Relaxed structures: P63/mmc PdTe(0001) on R-3 ZnPtF6(01-12)

7 cells of PdTe(0001) on 4 of ZnPtF6(01-12), with [1-540] along [01-1-1]; the film is strained by +2.2% and −2.4% in the plane and +0.5% along its normal. The learned potential PET-MAD placed the film on the substrate, for up to three pairs of terminations. DFT then relaxed up to 6 Å on each side of the interface, with the rest of the substrate held and the rest of the film rigid, and the same atoms of each slab alone.

The interface (120 F, 35 Pd, 20 Pt, 35 Te and 20 Zn atoms), relaxed in r2SCAN+rVV10:
230
Lattice="0 10.7705 0 -9.7692 -5.3852 0 0 0 46.08" pbc="T T F"
F -6.603 -0.478 6.763
F -1.718 -0.479 6.763
F -6.603 4.907 6.763
F -1.718 4.907 6.763
F -8.186 -2.386 7.915
F -8.896 0.302 7.936
F -4.011 0.302 7.936
F -8.186 2.999 7.915
F -3.301 2.999 7.915
F -8.896 5.687 7.936
F -4.011 5.687 7.936
F -3.301 8.384 7.915
Pt -7.329 -0.724 8.489
Pt -2.444 -0.724 8.489
Pt -7.329 4.661 8.489
Pt -2.444 4.661 8.489
Zn -9.69 -3.44 8.674
Zn -9.69 1.945 8.674
Zn -4.805 1.945 8.674
Zn -4.805 7.33 8.674
F -5.757 -1.749 9.019
F -6.488 0.951 9.043
F -1.604 0.951 9.043
F -5.757 3.636 9.019
F -0.873 3.636 9.019
F -6.488 6.336 9.043
F -1.604 6.336 9.043
F -0.873 9.021 9.019
F -8.093 -1.006 10.31
F -3.208 -1.006 10.31
F -8.093 4.379 10.31
F -3.208 4.379 10.31
F -8.924 -3.7 10.461
F -8.924 1.685 10.461
F -4.04 1.685 10.461
F -4.04 7.071 10.461
F -6.443 -2.967 11.585
F -5.683 -0.237 11.603
F -0.798 -0.237 11.603
F -6.443 2.418 11.585
F -1.558 2.418 11.585
F -5.683 5.148 11.603
F -0.798 5.148 11.603
F -1.558 7.803 11.585
Pt -9.762 -3.95 12.203
Zn -7.335 -1.255 12.16
Zn -2.45 -1.255 12.16
Pt -9.762 1.435 12.203
Pt -4.877 1.435 12.203
Zn -7.335 4.13 12.16
Zn -2.45 4.13 12.16
Pt -4.877 6.82 12.203
F -8.972 -2.267 12.763
F -8.18 0.464 12.778
F -3.296 0.464 12.778
F -8.972 3.119 12.763
F -4.087 3.119 12.763
F -8.18 5.849 12.778
F -3.296 5.849 12.778
F -4.087 8.504 12.763
F -6.535 -1.493 14.023
F -5.676 1.187 13.955
F -0.791 1.187 13.955
F -6.535 3.893 14.023
F -1.651 3.893 14.023
F -5.676 6.572 13.955
F -0.791 6.572 13.955
F -1.651 9.278 14.023
F -8.124 -3.424 15.214
F -8.916 -0.769 15.199
F -4.031 -0.769 15.199
F -8.124 1.961 15.214
F -3.24 1.961 15.214
F -8.916 4.616 15.199
F -4.031 4.616 15.199
F -3.24 7.346 15.214
Pt -7.327 -1.738 15.79
Zn -4.885 0.955 15.79
Zn 0 0.955 15.79
Pt -7.327 3.647 15.79
Pt -2.442 3.647 15.79
Zn -4.885 6.34 15.79
Zn 0 6.34 15.79
Pt -2.442 9.033 15.79
F -5.738 -2.707 16.382
F -6.529 -0.051 16.367
F -1.645 -0.051 16.367
F -5.738 2.679 16.382
F -0.853 2.679 16.382
F -6.529 5.334 16.367
F -1.645 5.334 16.367
F -0.853 8.064 16.382
F -8.978 -4.663 17.626
F -8.118 -1.983 17.559
F -8.978 0.723 17.626
F -4.093 0.723 17.626
F -8.118 3.402 17.559
F -3.234 3.402 17.559
F -4.093 6.108 17.626
F -3.234 8.787 17.559
F -5.682 -1.209 18.818
F -6.473 1.446 18.803
F -1.589 1.446 18.803
F -5.682 4.176 18.818
F -0.797 4.176 18.818
F -6.473 6.831 18.803
F -1.589 6.831 18.803
F -0.797 9.561 18.818
Zn -7.314 -2.224 19.426
Pt -4.892 0.472 19.377
Pt -0.007 0.472 19.376
Zn -7.319 3.16 19.421
Zn -2.43 3.159 19.428
Pt -4.891 5.857 19.376
Pt -0.007 5.857 19.376
Zn -2.434 8.548 19.419
F -8.963 -3.246 19.968
F -8.213 -0.513 19.991
F -3.33 -0.513 19.991
F -8.966 2.137 19.971
F -4.08 2.139 19.971
F -8.211 4.872 19.984
F -3.326 4.872 19.986
F -4.081 7.524 19.969
F -5.715 0.21 21.118
F -0.832 0.217 21.118
F -5.709 5.602 21.12
F -0.825 5.594 21.119
F -6.528 2.886 21.246
F -1.637 8.322 21.244
F -6.508 -2.447 21.262
F -1.641 2.892 21.269
F -8.078 0.904 22.548
F -3.224 0.898 22.542
F -3.959 3.627 22.546
F -8.089 6.28 22.476
F -3.177 6.29 22.505
F -8.835 -1.791 22.559
F -3.933 -1.769 22.616
F -8.829 3.644 22.564
Zn -9.753 -0.103 22.865
Zn -4.904 -0.095 22.872
Zn -4.86 5.321 22.869
Zn -0.004 10.711 22.873
Pt -7.23 -2.818 23.07
Pt -7.236 2.611 23.078
Pt -2.373 2.595 23.086
Pt -2.313 7.969 23.075
F -5.659 1.557 23.631
F -0.719 6.932 23.616
F -6.359 -1.155 23.722
F -0.79 1.556 23.669
F -6.353 4.279 23.674
F -1.476 4.259 23.693
F -5.636 6.93 23.663
F -1.444 9.634 23.716
F -7.962 -3.198 24.795
F -3.13 2.346 24.831
F -7.935 2.397 24.849
F -2.956 7.632 24.84
Te -3.1 4.802 26.83
Te -4.576 -2.154 26.906
Te -8.709 -1.307 26.853
Te -1.644 0.866 26.888
Te -5.839 1.634 26.905
Te -7.256 5.505 26.873
Te -0.322 7.797 26.904
Pd -6.856 -2.892 28.142
Pd -1.227 3.274 28.1
Pd -5.379 4.021 28.125
Pd -9.56 4.768 28.149
Pd -2.645 7.104 28.149
Pd -3.976 0.165 28.161
Pd -8.183 0.962 28.17
Te -9.165 -3.674 29.532
Te -3.543 2.485 29.53
Te -7.71 3.262 29.546
Te -0.778 5.561 29.539
Te -4.979 6.328 29.547
Te -2.139 9.398 29.541
Te -6.345 -0.6 29.55
Pd -6.846 -2.922 31.008
Pd -4.02 0.163 31.014
Pd -8.216 0.938 31.017
Pd -1.246 3.234 30.995
Pd -5.415 3.996 31.007
Pd -9.602 4.77 31.013
Pd -2.648 7.082 31.01
Te -4.507 -2.189 32.423
Te -8.694 -1.419 32.423
Te -1.716 0.889 32.423
Te -5.903 1.658 32.423
Te -3.112 4.735 32.423
Te -7.298 5.505 32.423
Te -0.32 7.812 32.423
Pd -6.827 -2.942 33.857
Pd -4.036 0.136 33.857
Pd -8.223 0.905 33.857
Pd -1.245 3.213 33.857
Pd -5.432 3.982 33.857
Pd -9.619 4.751 33.857
Pd -2.641 7.059 33.857
Te -9.155 -3.696 35.299
Te -6.363 -0.618 35.299
Te -3.572 2.459 35.299
Te -7.759 3.228 35.299
Te -0.781 5.536 35.299
Te -4.968 6.305 35.299
Te -2.177 9.383 35.299
Pd -6.894 -2.976 36.655
Pd -4.103 0.101 36.655
Pd -8.29 0.871 36.655
Pd -1.312 3.179 36.655
Pd -5.498 3.948 36.655
Pd -9.685 4.717 36.655
Pd -2.707 7.025 36.655
Te -3.937 -2.006 38.438
Te -8.124 -1.237 38.438
Te -1.146 1.071 38.438
Te -5.332 1.84 38.438
Te -9.519 2.61 38.438
Te -2.541 4.918 38.438
Te -6.728 5.687 38.438
Pd -6.207 -2.727 39.329
Pd -3.416 0.351 39.329
Pd -7.603 1.12 39.329
Pd -0.625 3.428 39.329
Pd -4.811 4.197 39.329
Pd -8.998 4.966 39.329
Pd -2.02 7.274 39.329

The strained slab of P63/mmc PdTe(0001) alone (35 Pd and 35 Te atoms), relaxed in r2SCAN+rVV10:
70
Lattice="0 10.7705 0 -9.7692 -5.3852 0 0 0 25.6" pbc="T T F"
Te -4.461 -2.17 6.577
Te -8.648 -1.401 6.577
Te -1.67 0.907 6.577
Te -5.856 1.676 6.577
Te -3.065 4.754 6.577
Te -7.252 5.523 6.577
Te -0.274 7.831 6.577
Pd -6.773 -2.899 7.848
Pd -3.981 0.178 7.848
Pd -8.168 0.947 7.848
Pd -1.19 3.255 7.848
Pd -5.377 4.024 7.848
Pd -9.564 4.794 7.848
Pd -2.586 7.102 7.848
Te -9.114 -3.67 9.257
Te -6.322 -0.592 9.257
Te -3.531 2.485 9.257
Te -7.718 3.254 9.257
Te -0.74 5.562 9.257
Te -4.927 6.332 9.257
Te -2.136 9.409 9.257
Pd -6.784 -2.906 10.719
Pd -3.993 0.171 10.719
Pd -8.18 0.94 10.719
Pd -1.202 3.248 10.719
Pd -5.388 4.018 10.719
Pd -9.575 4.787 10.719
Pd -2.597 7.095 10.719
Te -4.461 -2.169 12.133
Te -8.648 -1.4 12.133
Te -1.67 0.908 12.133
Te -5.857 1.678 12.133
Te -3.066 4.755 12.133
Te -7.252 5.524 12.133
Te -0.274 7.832 12.133
Pd -6.782 -2.922 13.568
Pd -3.99 0.155 13.568
Pd -8.177 0.925 13.568
Pd -1.199 3.233 13.568
Pd -5.386 4.002 13.568
Pd -9.573 4.771 13.568
Pd -2.595 7.079 13.568
Te -9.109 -3.676 15.009
Te -6.317 -0.599 15.009
Te -3.526 2.478 15.009
Te -7.713 3.248 15.009
Te -0.735 5.556 15.009
Te -4.922 6.325 15.009
Te -2.131 9.402 15.009
Pd -6.848 -2.956 16.365
Pd -4.057 0.121 16.365
Pd -8.243 0.89 16.365
Pd -1.266 3.198 16.365
Pd -5.452 3.968 16.365
Pd -9.639 4.737 16.365
Pd -2.661 7.045 16.365
Te -3.891 -1.986 18.149
Te -8.078 -1.217 18.149
Te -1.1 1.091 18.149
Te -5.286 1.86 18.149
Te -9.473 2.629 18.149
Te -2.495 4.937 18.149
Te -6.682 5.707 18.149
Pd -6.161 -2.707 19.039
Pd -3.37 0.37 19.039
Pd -7.557 1.139 19.039
Pd -0.579 3.447 19.039
Pd -4.765 4.217 19.039
Pd -8.952 4.986 19.039
Pd -1.974 7.294 19.039

The interface (120 F, 35 Pd, 20 Pt, 35 Te and 20 Zn atoms), relaxed in r2SCAN+rVV10:
230
Lattice="0 10.7705 0 -9.7692 -5.3852 0 0 0 46.08" pbc="T T F"
F -6.603 -0.478 6.968
F -1.718 -0.479 6.968
F -6.603 4.907 6.968
F -1.718 4.907 6.968
F -8.186 -2.386 8.12
F -8.896 0.302 8.14
F -4.011 0.302 8.14
F -8.186 2.999 8.12
F -3.301 2.999 8.12
F -8.896 5.687 8.14
F -4.011 5.687 8.14
F -3.301 8.384 8.12
Pt -7.329 -0.724 8.694
Pt -2.444 -0.724 8.694
Pt -7.329 4.661 8.694
Pt -2.444 4.661 8.694
Zn -9.69 -3.44 8.879
Zn -9.69 1.945 8.879
Zn -4.805 1.945 8.879
Zn -4.805 7.33 8.879
F -5.757 -1.749 9.223
F -6.488 0.951 9.248
F -1.604 0.951 9.248
F -5.757 3.636 9.223
F -0.873 3.636 9.223
F -6.488 6.336 9.248
F -1.604 6.336 9.248
F -0.873 9.021 9.223
F -8.093 -1.006 10.515
F -3.208 -1.006 10.515
F -8.093 4.379 10.515
F -3.208 4.379 10.515
F -8.924 -3.7 10.665
F -8.924 1.685 10.665
F -4.04 1.685 10.665
F -4.04 7.071 10.665
F -6.443 -2.967 11.79
F -5.683 -0.237 11.807
F -0.798 -0.237 11.807
F -6.443 2.418 11.79
F -1.558 2.418 11.79
F -5.683 5.148 11.807
F -0.798 5.148 11.807
F -1.558 7.803 11.79
Pt -9.762 -3.95 12.408
Zn -7.335 -1.255 12.365
Zn -2.45 -1.255 12.365
Pt -9.762 1.435 12.408
Pt -4.877 1.435 12.408
Zn -7.335 4.13 12.365
Zn -2.45 4.13 12.365
Pt -4.877 6.82 12.408
F -8.972 -2.267 12.968
F -8.18 0.464 12.982
F -3.296 0.464 12.982
F -8.972 3.119 12.968
F -4.087 3.119 12.968
F -8.18 5.849 12.982
F -3.296 5.849 12.982
F -4.087 8.504 12.968
F -6.535 -1.493 14.227
F -5.676 1.187 14.159
F -0.791 1.187 14.159
F -6.535 3.893 14.227
F -1.651 3.893 14.227
F -5.676 6.572 14.159
F -0.791 6.572 14.159
F -1.651 9.278 14.227
F -8.124 -3.424 15.418
F -8.916 -0.769 15.404
F -4.031 -0.769 15.404
F -8.124 1.961 15.418
F -3.24 1.961 15.418
F -8.916 4.616 15.404
F -4.031 4.616 15.404
F -3.24 7.346 15.418
Pt -7.327 -1.738 15.995
Zn -4.885 0.955 15.995
Zn 0 0.955 15.995
Pt -7.327 3.647 15.995
Pt -2.442 3.647 15.995
Zn -4.885 6.34 15.995
Zn 0 6.34 15.995
Pt -2.442 9.033 15.995
F -5.738 -2.707 16.586
F -6.529 -0.051 16.571
F -1.645 -0.051 16.571
F -5.738 2.679 16.586
F -0.853 2.679 16.586
F -6.529 5.334 16.571
F -1.645 5.334 16.571
F -0.853 8.064 16.586
F -8.978 -4.663 17.831
F -8.118 -1.983 17.763
F -8.978 0.723 17.831
F -4.093 0.723 17.831
F -8.118 3.402 17.763
F -3.234 3.402 17.763
F -4.093 6.108 17.831
F -3.234 8.787 17.763
F -5.682 -1.209 19.022
F -6.473 1.446 19.007
F -1.589 1.446 19.007
F -5.682 4.176 19.022
F -0.797 4.176 19.022
F -6.473 6.831 19.007
F -1.589 6.831 19.007
F -0.797 9.561 19.022
Zn -7.32 -2.228 19.636
Pt -4.891 0.472 19.582
Pt -0.006 0.474 19.587
Zn -7.319 3.167 19.614
Zn -2.437 3.162 19.633
Pt -4.895 5.862 19.582
Pt -0.01 5.858 19.574
Zn -2.438 8.551 19.61
F -8.971 -3.244 20.179
F -8.213 -0.514 20.178
F -3.328 -0.509 20.201
F -8.972 2.15 20.154
F -4.084 2.136 20.177
F -8.21 4.876 20.191
F -3.328 4.877 20.181
F -4.088 7.536 20.161
F -5.7 0.218 21.333
F -0.814 0.22 21.343
F -5.737 5.641 21.321
F -0.864 5.612 21.301
F -1.647 2.871 21.444
F -6.492 2.994 21.449
F -6.571 -2.476 21.486
F -1.672 8.33 21.466
F -8.107 0.873 22.511
F -3.255 6.255 22.628
F -8.903 3.573 22.689
F -4.038 3.627 22.742
F -8.896 -1.762 22.803
F -4.005 -1.833 22.775
F -3.17 0.853 22.815
F -8.069 6.234 22.791
Zn -9.759 -0.083 23.027
Zn -4.86 -0.094 23.083
Zn -4.958 5.24 23.074
Zn -0.002 10.653 23.105
Pt -7.28 2.528 23.193
Pt -2.396 7.908 23.249
Pt -7.219 -2.814 23.326
Pt -2.325 2.607 23.29
F -0.797 6.908 23.837
F -5.673 1.517 23.881
F -1.501 4.332 23.898
F -6.349 -1.105 23.965
F -0.693 1.45 24.044
F -6.457 4.169 23.972
F -5.627 6.78 24.046
F -1.505 9.554 23.956
F -8.141 1.978 24.841
F -3.096 7.499 25.023
F -2.96 2.443 25.119
F -7.817 -3.055 25.172
Pd -3.15 -1.425 26.388
Pd -0.472 1.348 26.416
Pd -4.76 2.08 26.397
Pd -8.878 3.383 26.396
Pd -2 5.527 26.427
Pd -6.145 6.204 26.361
Pd -7.492 -0.833 26.463
Te -0.094 3.903 27.301
Te -4.283 4.614 27.294
Te -5.377 -2.221 27.522
Te -2.692 0.763 27.629
Te -6.927 1.494 27.566
Te -8.274 5.496 27.646
Te -1.169 7.791 27.624
Pd -0.059 1.802 29.122
Pd -4.275 2.49 29.108
Pd -8.459 3.18 29.145
Pd -1.348 5.5 29.12
Pd -5.56 6.28 29.089
Pd -2.856 -1.429 29.167
Pd -6.931 -0.645 29.158
Te -7.508 -2.985 30.485
Te -4.718 0.102 30.534
Te -8.907 0.822 30.526
Te -1.982 3.189 30.484
Te -6.158 3.94 30.485
Te -3.326 6.975 30.486
Te -0.559 10.113 30.537
Pd -2.864 -1.457 31.951
Pd -7.051 -0.687 31.951
Pd -0.073 1.621 31.951
Pd -4.26 2.39 31.951
Pd -8.447 3.159 31.951
Pd -1.469 5.467 31.951
Pd -5.655 6.237 31.951
Te -5.184 -2.211 33.386
Te -9.371 -1.441 33.386
Te -2.393 0.867 33.386
Te -6.58 1.636 33.386
Te -3.789 4.713 33.386
Te -7.975 5.483 33.386
Te -0.997 7.79 33.386
Pd -2.866 -1.463 34.812
Pd -7.053 -0.694 34.812
Pd -0.075 1.614 34.812
Pd -4.261 2.384 34.812
Pd -8.448 3.153 34.812
Pd -1.47 5.461 34.812
Pd -5.657 6.23 34.812
Te -7.53 -3.014 36.273
Te -4.738 0.064 36.273
Te -8.925 0.833 36.273
Te -1.947 3.141 36.273
Te -6.134 3.91 36.273
Te -3.343 6.987 36.273
Te -0.552 10.065 36.273
Pd -2.866 -1.453 37.693
Pd -7.053 -0.684 37.693
Pd -0.075 1.624 37.693
Pd -4.262 2.394 37.693
Pd -8.449 3.163 37.693
Pd -1.471 5.471 37.693
Pd -5.658 6.24 37.693
Te -5.172 -2.193 38.96
Te -9.358 -1.424 38.96
Te -2.38 0.884 38.96
Te -6.567 1.653 38.96
Te -3.776 4.731 38.96
Te -7.963 5.5 38.96
Te -0.985 7.808 38.96

The strained slab of P63/mmc PdTe(0001) alone (35 Pd and 35 Te atoms), relaxed in r2SCAN+rVV10:
70
Lattice="0 10.7705 0 -9.7692 -5.3852 0 0 0 25.6" pbc="T T F"
Te -8.423 0.897 6.845
Te -0.131 10.079 6.799
Te -7.066 -3.012 6.876
Te -4.282 0.001 6.854
Te -2.846 6.977 6.873
Te -1.432 3.133 6.979
Te -5.694 3.946 7.016
Pd -4.765 -2.35 7.922
Pd -8.897 -1.449 7.905
Pd -2.016 0.759 7.911
Pd -6.13 1.527 7.924
Pd -3.351 4.633 7.931
Pd -7.665 5.426 7.921
Pd -0.565 7.733 7.886
Pd -9.52 -3.791 9.212
Pd -6.612 -0.822 9.233
Pd -3.873 2.283 9.231
Pd -8.045 3.035 9.208
Pd -1.062 5.383 9.224
Pd -5.325 6.068 9.215
Pd -2.478 9.174 9.214
Te -0.193 9.935 10.448
Te -7.212 -3.17 10.505
Te -4.372 -0.093 10.506
Te -8.575 0.677 10.498
Te -3.033 6.83 10.492
Te -1.64 3.009 10.558
Te -5.825 3.74 10.567
Pd -9.621 -3.946 12.022
Pd -6.83 -0.869 12.022
Pd -4.039 2.209 12.022
Pd -8.226 2.978 12.022
Pd -1.248 5.286 12.022
Pd -5.434 6.055 12.022
Pd -2.643 9.132 12.022
Te -4.963 -2.392 13.456
Te -9.15 -1.623 13.456
Te -2.172 0.685 13.456
Te -6.359 1.454 13.456
Te -3.567 4.532 13.456
Te -7.754 5.301 13.456
Te -0.776 7.609 13.456
Pd -9.623 -3.952 14.883
Pd -6.832 -0.875 14.883
Pd -4.04 2.202 14.883
Pd -8.227 2.971 14.883
Pd -1.249 5.279 14.883
Pd -5.436 6.049 14.883
Pd -2.645 9.126 14.883
Te -7.309 -3.195 16.343
Te -4.517 -0.118 16.343
Te -8.704 0.651 16.343
Te -1.726 2.959 16.343
Te -5.913 3.728 16.343
Te -3.122 6.806 16.343
Te -0.331 9.883 16.343
Pd -9.623 -3.943 17.764
Pd -6.832 -0.865 17.764
Pd -4.041 2.212 17.764
Pd -8.228 2.981 17.764
Pd -1.25 5.289 17.764
Pd -5.436 6.059 17.764
Pd -2.645 9.136 17.764
Te -4.95 -2.375 19.03
Te -9.137 -1.605 19.03
Te -2.159 0.702 19.03
Te -6.346 1.472 19.03
Te -3.555 4.549 19.03
Te -7.742 5.318 19.03
Te -0.764 7.626 19.03
